Relaxed structures: I4/mmm In(101) on R-3m Bi3Se4(0001)

7 cells of In(101) on 4 of Bi3Se4(0001), with [12-1] along [1-210]; the film is strained by −1.1% and −1.7% in the plane and +2.5% along its normal. The learned potential PET-MAD placed the film on the substrate, for up to three pairs of terminations. DFT then relaxed up to 6 Å on each side of the interface, with the rest of the substrate held and the rest of the film rigid, and the same atoms of each slab alone.

The interface (Bi12In35Se16), relaxed in r2SCAN+rVV10:
63
Lattice="8.6541 0 0 -4.327 7.4947 0 0 0 38.4" pbc="T T F"
Se 4.325 0.002 7.271
Se 8.652 0.002 7.271
Se 2.162 3.749 7.271
Se 6.489 3.749 7.271
Bi 0.001 2.499 8.665
Bi 4.328 2.499 8.665
Bi -2.163 6.246 8.665
Bi 2.164 6.246 8.665
Se 2.163 1.25 10.649
Se 6.49 1.25 10.649
Se -0.001 4.997 10.649
Se 4.326 4.997 10.649
Bi 0 0 12.28
Bi 4.327 0 12.28
Bi -2.163 3.747 12.28
Bi 2.164 3.747 12.28
Se 0.075 2.453 13.923
Se 4.387 2.46 13.915
Se -2.117 6.207 13.913
Se 2.223 6.22 13.909
Bi 6.483 1.234 15.821
Bi 2.138 1.262 15.814
Bi -0.009 4.992 15.817
Bi 4.339 5.013 15.816
Se 2.222 3.693 17.249
Se -2.082 3.716 17.273
Se -4.249 7.442 17.267
Se 0.12 7.424 17.273
In 1.979 0.493 20.241
In 7.519 1.558 20.216
In 4.43 2.612 20.188
In 1.3 3.683 20.203
In -1.747 4.819 20.214
In 3.825 5.815 20.226
In 0.773 6.877 20.23
In -0.056 0.283 22.918
In 5.491 1.375 22.959
In 2.391 2.489 22.954
In -0.709 3.52 22.958
In 4.891 4.572 22.953
In 1.775 5.663 22.986
In -1.3 6.773 22.974
In 6.475 0.085 25.633
In 3.384 1.156 25.633
In 0.293 2.226 25.633
In 5.857 3.297 25.633
In 2.766 4.368 25.633
In -0.325 5.438 25.633
In -3.416 6.509 25.633
In 1.518 0.804 28.323
In 7.082 1.875 28.323
In 3.991 2.945 28.323
In 0.9 4.016 28.323
In -2.19 5.087 28.323
In 3.373 6.157 28.323
In 0.282 7.228 28.323
In 8.316 0.46 31.061
In 5.226 1.53 31.061
In 2.135 2.601 31.061
In -0.956 3.672 31.061
In 4.607 4.742 31.061
In 1.517 5.813 31.061
In -1.574 6.884 31.061

The strained slab of I4/mmm In(101) alone (In35), relaxed in r2SCAN+rVV10:
35
Lattice="8.6541 0 0 -4.327 7.4947 0 0 0 24" pbc="T T F"
In 2.028 0.485 6.652
In 7.591 1.555 6.652
In 4.5 2.626 6.652
In 1.409 3.697 6.652
In -1.681 4.767 6.652
In 3.882 5.838 6.652
In 0.791 6.909 6.652
In 0.063 0.22 9.335
In 5.626 1.29 9.335
In 2.536 2.361 9.335
In -0.555 3.432 9.335
In 5.008 4.502 9.335
In 1.917 5.573 9.335
In -1.173 6.644 9.335
In 3.712 0.977 11.993
In 0.621 2.048 11.993
In 6.184 3.119 11.993
In 3.094 4.189 11.993
In 0.003 5.26 11.993
In -3.088 6.331 11.993
In 2.475 7.401 11.993
In 1.846 0.626 14.683
In 7.41 1.696 14.683
In 4.319 2.767 14.683
In 1.228 3.838 14.683
In -1.863 4.908 14.683
In 3.701 5.979 14.683
In 0.61 7.05 14.683
In -0.01 0.281 17.421
In 5.553 1.352 17.421
In 2.463 2.423 17.421
In -0.628 3.494 17.421
In 4.935 4.564 17.421
In 1.844 5.635 17.421
In -1.246 6.705 17.421
